Relaxed structures from a DFT study of H2O adsorbed on Si-terminated C54-TiSi2(111)

They can include metastable forms and reference structures, such as a clean host or a free molecule. Learned potentials proposed many of the starting structures, and made any amorphous part.

A slab (H2OSi48Ti24), relaxed in rev-vdW-DF2 with the first 30 atoms held:
75
Lattice="11.8869 0 0 -3.2621 11.4608 0 0 0 22.5" pbc="T T F"
Si 0.07 2.651 6
Si 6.014 2.651 6
Si 2.945 6.471 6
Si 8.889 6.471 6
Si -0.123 10.292 6
Si 5.82 10.292 6
Si 3.042 1.896 6.934
Si 8.986 1.896 6.934
Si -0.026 5.716 6.934
Si 5.917 5.716 6.934
Si 2.849 9.536 6.934
Si 8.792 9.536 6.934
Ti 5.072 0.384 7.256
Ti 11.016 0.384 7.256
Ti 2.004 4.204 7.256
Ti 7.947 4.204 7.256
Ti -1.065 8.024 7.256
Ti 4.879 8.024 7.256
Ti -0.968 3.448 8.19
Ti 4.975 3.448 8.19
Ti 1.907 7.269 8.19
Ti 7.85 7.269 8.19
Ti -1.162 11.089 8.19
Ti 4.782 11.089 8.19
Si 1.062 1.936 8.512
Si 7.005 1.936 8.512
Si 3.937 5.757 8.512
Si 9.88 5.757 8.512
Si 0.868 9.577 8.512
Si 6.812 9.577 8.512
Si 3.98 1.226 9.457
Si 9.939 1.214 9.456
Si 0.927 5.031 9.455
Si 6.871 5.029 9.456
Si -2.138 8.855 9.453
Si 3.795 8.858 9.459
Si 2.92 3.462 9.741
Si 8.867 3.453 9.725
Si -0.152 7.267 9.725
Si 5.79 7.272 9.734
Si 2.698 11.116 9.739
Si 8.671 11.098 9.738
Si -0.044 2.7 10.54
Si 5.887 2.69 10.519
Si 2.819 6.518 10.544
Si 8.768 6.518 10.537
Si -0.237 10.354 10.511
Si 5.727 10.362 10.548
Ti 1.994 1.176 11.148
Ti 7.937 1.198 11.134
Ti -1.077 5.002 11.116
Ti 4.866 5.003 11.132
Ti 1.788 8.821 11.128
Ti 7.742 8.815 11.114
Ti 10.857 0.451 11.899
Ti 1.841 4.27 11.898
Ti 7.835 4.297 11.877
Ti -1.228 8.075 11.881
Ti 4.741 8.071 11.906
Ti 4.946 0.442 12.051
Si 3.676 10.37 12.121
Si 3.787 2.766 12.278
Si 9.749 2.755 12.266
Si 0.737 6.571 12.254
Si 6.69 6.569 12.258
Si -2.376 10.375 12.269
Si -0.065 10.199 12.842
Si 0.191 2.605 12.902
Si 6.103 2.767 12.853
Si 3.075 6.42 12.903
Si 9.026 6.428 12.902
Si 5.984 10.209 12.917
O 5.281 0.289 14.427
H 6.179 0.602 14.655
H 1.976 10.819 14.722

A slab (H2OSi48Ti24), relaxed in rev-vdW-DF2 with the first 30 atoms held:
75
Lattice="11.8869 0 0 -3.2621 11.4608 0 0 0 22.5" pbc="T T F"
Si 0.07 2.651 6
Si 6.014 2.651 6
Si 2.945 6.471 6
Si 8.889 6.471 6
Si -0.123 10.292 6
Si 5.82 10.292 6
Si 3.042 1.896 6.934
Si 8.986 1.896 6.934
Si -0.026 5.716 6.934
Si 5.917 5.716 6.934
Si 2.849 9.536 6.934
Si 8.792 9.536 6.934
Ti 5.072 0.384 7.256
Ti 11.016 0.384 7.256
Ti 2.004 4.204 7.256
Ti 7.947 4.204 7.256
Ti -1.065 8.024 7.256
Ti 4.879 8.024 7.256
Ti -0.968 3.448 8.19
Ti 4.975 3.448 8.19
Ti 1.907 7.269 8.19
Ti 7.85 7.269 8.19
Ti -1.162 11.089 8.19
Ti 4.782 11.089 8.19
Si 1.062 1.936 8.512
Si 7.005 1.936 8.512
Si 3.937 5.757 8.512
Si 9.88 5.757 8.512
Si 0.868 9.577 8.512
Si 6.812 9.577 8.512
Si 3.996 1.211 9.455
Si 9.94 1.209 9.456
Si 0.93 5.034 9.453
Si 6.863 5.039 9.459
Si -2.142 8.855 9.456
Si 3.786 8.867 9.457
Si 2.917 3.447 9.725
Si 8.858 3.452 9.734
Si -0.147 7.278 9.738
Si 5.766 7.296 9.739
Si 2.726 11.103 9.742
Si 8.674 11.094 9.725
Si -0.05 2.698 10.537
Si 5.888 2.698 10.544
Si 2.832 6.533 10.511
Si 8.796 6.542 10.548
Si -0.237 10.341 10.54
Si 5.694 10.331 10.519
Ti 1.991 1.182 11.116
Ti 7.935 1.184 11.133
Ti -1.076 4.995 11.114
Ti 4.857 5.001 11.128
Ti 1.801 8.817 11.149
Ti 7.743 8.839 11.134
Ti 4.91 0.451 11.898
Ti 10.904 0.477 11.877
Ti 1.841 4.255 11.881
Ti 7.809 4.251 11.906
Ti -1.224 8.092 11.899
Si 6.744 6.551 12.121
Ti 4.753 8.083 12.05
Si 9.758 2.749 12.259
Si 3.805 2.751 12.254
Si 0.692 6.555 12.27
Si -2.332 10.396 12.267
Si 3.593 10.406 12.278
Si 3.003 6.38 12.841
Si 0.208 2.608 12.902
Si 6.143 2.6 12.903
Si 9.052 6.389 12.917
Si -0.003 10.246 12.902
Si 5.91 10.408 12.853
O 5.088 7.928 14.427
H 5.039 6.997 14.719
H 5.987 8.235 14.658

A slab (H2OSi48Ti24), relaxed in rev-vdW-DF2 with the first 30 atoms held:
75
Lattice="11.8869 0 0 -3.2621 11.4608 0 0 0 22.5" pbc="T T F"
Si 0.07 2.651 6
Si 6.014 2.651 6
Si 2.945 6.471 6
Si 8.889 6.471 6
Si -0.123 10.292 6
Si 5.82 10.292 6
Si 3.042 1.896 6.934
Si 8.986 1.896 6.934
Si -0.026 5.716 6.934
Si 5.917 5.716 6.934
Si 2.849 9.536 6.934
Si 8.792 9.536 6.934
Ti 5.072 0.384 7.256
Ti 11.016 0.384 7.256
Ti 2.004 4.204 7.256
Ti 7.947 4.204 7.256
Ti -1.065 8.024 7.256
Ti 4.879 8.024 7.256
Ti -0.968 3.448 8.19
Ti 4.975 3.448 8.19
Ti 1.907 7.269 8.19
Ti 7.85 7.269 8.19
Ti -1.162 11.089 8.19
Ti 4.782 11.089 8.19
Si 1.062 1.936 8.512
Si 7.005 1.936 8.512
Si 3.937 5.757 8.512
Si 9.88 5.757 8.512
Si 0.868 9.577 8.512
Si 6.812 9.577 8.512
Si 3.999 1.207 9.457
Si 9.943 1.211 9.459
Si 0.93 5.029 9.46
Si 6.872 5.03 9.457
Si -2.139 8.85 9.46
Si 3.805 8.851 9.457
Si 2.922 3.451 9.731
Si 8.861 3.451 9.736
Si -0.148 7.272 9.736
Si 5.796 7.274 9.732
Si 2.728 11.091 9.733
Si 8.672 11.092 9.737
Si -0.047 2.699 10.538
Si 5.882 2.713 10.547
Si 2.827 6.524 10.537
Si 8.771 6.522 10.539
Si -0.242 10.343 10.541
Si 5.703 10.345 10.542
Ti 1.998 1.187 11.134
Ti 7.931 1.185 11.117
Ti -1.074 5 11.129
Ti 4.864 5.01 11.113
Ti 1.799 8.821 11.124
Ti 7.744 8.823 11.127
Ti 4.934 0.446 11.891
Ti 10.868 0.448 11.9
Ti 1.874 4.259 11.902
Ti 7.785 4.255 11.905
Ti -1.209 8.086 11.903
Ti 4.733 8.088 11.898
Si 9.747 2.75 12.267
Si 3.863 2.753 12.265
Si 0.745 6.563 12.257
Si 6.685 6.568 12.255
Si -2.326 10.392 12.264
Si 3.613 10.385 12.267
Si 6.201 2.543 12.946
Si 0.2 2.609 12.896
Si 3.082 6.421 12.897
Si 9.018 6.412 12.897
Si 5.959 10.233 12.902
Si 0.012 10.25 12.9
H 6.839 0.618 14.768
O 6.877 1.549 15.074
H 7.831 1.754 15.119

A slab (H2OSi48Ti24), relaxed in rev-vdW-DF2 with the first 30 atoms held:
75
Lattice="11.8869 0 0 -3.2621 11.4608 0 0 0 22.5" pbc="T T F"
Si 0.07 2.651 6
Si 6.014 2.651 6
Si 2.945 6.471 6
Si 8.889 6.471 6
Si -0.123 10.292 6
Si 5.82 10.292 6
Si 3.042 1.896 6.934
Si 8.986 1.896 6.934
Si -0.026 5.716 6.934
Si 5.917 5.716 6.934
Si 2.849 9.536 6.934
Si 8.792 9.536 6.934
Ti 5.072 0.384 7.256
Ti 11.016 0.384 7.256
Ti 2.004 4.204 7.256
Ti 7.947 4.204 7.256
Ti -1.065 8.024 7.256
Ti 4.879 8.024 7.256
Ti -0.968 3.448 8.19
Ti 4.975 3.448 8.19
Ti 1.907 7.269 8.19
Ti 7.85 7.269 8.19
Ti -1.162 11.089 8.19
Ti 4.782 11.089 8.19
Si 1.062 1.936 8.512
Si 7.005 1.936 8.512
Si 3.937 5.757 8.512
Si 9.88 5.757 8.512
Si 0.868 9.577 8.512
Si 6.812 9.577 8.512
Si 3.999 1.209 9.46
Si 9.941 1.21 9.456
Si 0.93 5.03 9.459
Si 6.874 5.03 9.457
Si 3.806 8.847 9.457
Si -2.137 8.851 9.459
Si 2.921 3.451 9.736
Si 8.865 3.454 9.732
Si -0.146 7.271 9.737
Si 5.796 7.271 9.732
Si 2.728 11.092 9.731
Si 8.668 11.091 9.736
Si -0.047 2.702 10.539
Si 5.895 2.704 10.537
Si 2.827 6.523 10.541
Si 8.771 6.525 10.543
Si -0.24 10.339 10.538
Si 5.689 10.354 10.547
Ti 1.994 1.18 11.129
Ti 7.933 1.19 11.113
Ti -1.075 5.003 11.127
Ti 4.867 5.001 11.125
Ti 1.805 8.827 11.135
Ti 7.737 8.826 11.117
Ti 4.943 0.439 11.902
Ti 10.853 0.436 11.903
Ti 1.86 4.266 11.903
Ti 7.802 4.268 11.898
Ti -1.212 8.088 11.9
Ti 4.741 8.087 11.893
Si 3.814 2.743 12.257
Si 9.754 2.748 12.255
Si 0.743 6.572 12.264
Si 6.684 6.565 12.266
Si -2.333 10.39 12.267
Si 3.67 10.394 12.265
Si 0.2 2.592 12.898
Si 6.15 2.601 12.897
Si 3.081 6.43 12.9
Si 9.029 6.411 12.903
Si 6.01 10.182 12.945
Si 0.006 10.25 12.896
H 6.745 8.285 14.766
O 6.736 9.217 15.071
H 7.677 9.476 15.103

A slab (H2OSi48Ti24), relaxed in rev-vdW-DF2 with the first 30 atoms held:
75
Lattice="11.8869 0 0 -3.2621 11.4608 0 0 0 22.5" pbc="T T F"
Si 0.07 2.651 6
Si 6.014 2.651 6
Si 2.945 6.471 6
Si 8.889 6.471 6
Si -0.123 10.292 6
Si 5.82 10.292 6
Si 3.042 1.896 6.934
Si 8.986 1.896 6.934
Si -0.026 5.716 6.934
Si 5.917 5.716 6.934
Si 2.849 9.536 6.934
Si 8.792 9.536 6.934
Ti 5.072 0.384 7.256
Ti 11.016 0.384 7.256
Ti 2.004 4.204 7.256
Ti 7.947 4.204 7.256
Ti -1.065 8.024 7.256
Ti 4.879 8.024 7.256
Ti -0.968 3.448 8.19
Ti 4.975 3.448 8.19
Ti 1.907 7.269 8.19
Ti 7.85 7.269 8.19
Ti -1.162 11.089 8.19
Ti 4.782 11.089 8.19
Si 1.062 1.936 8.512
Si 7.005 1.936 8.512
Si 3.937 5.757 8.512
Si 9.88 5.757 8.512
Si 0.868 9.577 8.512
Si 6.812 9.577 8.512
Si 3.998 1.21 9.456
Si 9.942 1.209 9.46
Si 0.93 5.03 9.457
Si 6.874 5.03 9.46
Si -2.137 8.847 9.457
Si 3.807 8.851 9.459
Si 2.921 3.454 9.731
Si 8.864 3.451 9.736
Si -0.147 7.271 9.732
Si 5.797 7.271 9.737
Si 2.724 11.091 9.736
Si 8.672 11.092 9.731
Si -0.048 2.704 10.537
Si 5.896 2.702 10.539
Si 2.828 6.524 10.543
Si 8.77 6.523 10.541
Si 5.703 10.339 10.538
Si -0.255 10.354 10.548
Ti 1.989 1.191 11.112
Ti 7.938 1.18 11.129
Ti -1.076 5.001 11.125
Ti 4.869 5.003 11.127
Ti 1.794 8.826 11.116
Ti 7.749 8.827 11.135
Ti 4.91 0.435 11.904
Ti 10.887 0.439 11.902
Ti 1.859 4.267 11.898
Ti 7.803 4.266 11.903
Ti -1.201 8.087 11.892
Ti 4.731 8.088 11.9
Si 3.81 2.748 12.255
Si 9.758 2.743 12.257
Si 0.74 6.564 12.266
Si 6.686 6.572 12.265
Si -2.27 10.395 12.265
Si 3.61 10.39 12.267
Si 0.207 2.6 12.897
Si 6.144 2.592 12.897
Si 3.086 6.411 12.904
Si 9.025 6.431 12.9
Si 0.071 10.179 12.948
Si 5.95 10.249 12.896
H 0.795 8.273 14.754
O 0.797 9.205 15.057
H 1.741 9.453 15.094
